Relaxed crystal structures

Ca4N2S (Cmcm), relaxed in r2SCAN+rVV10:
{"group": "Cmcm", "cell": {"a": 3.656, "b": 12.068, "c": 11.887}, "sites": [["Ca", "4a", 0, 0, 0], ["Ca", "4c", 0, 0.4441, 0.25], ["Ca", "8f", 0, 0.2643, 0.6043], ["N", "8f", 0, 0.3641, 0.0688], ["S", "4c", 0, 0.1115, 0.25]]}

Ca4N2S (Pnma), relaxed in r2SCAN+rVV10:
{"group": "Pnma", "cell": {"a": 10.879, "b": 3.666, "c": 12.901}, "sites": [["Ca", "4c", 0.2095, 0.25, 0.1642], ["Ca", "4c", 0.1203, 0.25, 0.481], ["Ca", "4c", 0.5192, 0.25, 0.7853], ["Ca", "4c", 0.4258, 0.25, 0.4263], ["N", "4c", 0.4241, 0.25, 0.1062], ["N", "4c", 0.4265, 0.25, 0.6091], ["S", "4c", 0.7541, 0.25, 0.6573]]}
